Relaxed crystal structures

Sc4ZrN5 (I4/m), relaxed in r2SCAN:
{"group": "I4/m", "cell": {"a": 7.136, "c": 4.513}, "sites": [["Zr", "2a", 0, 0, 0], ["Sc", "8h", 0.1983, 0.4007, 0], ["N", "2b", 0, 0, 0.5], ["N", "8h", 0.2985, 0.0991, 0]]}
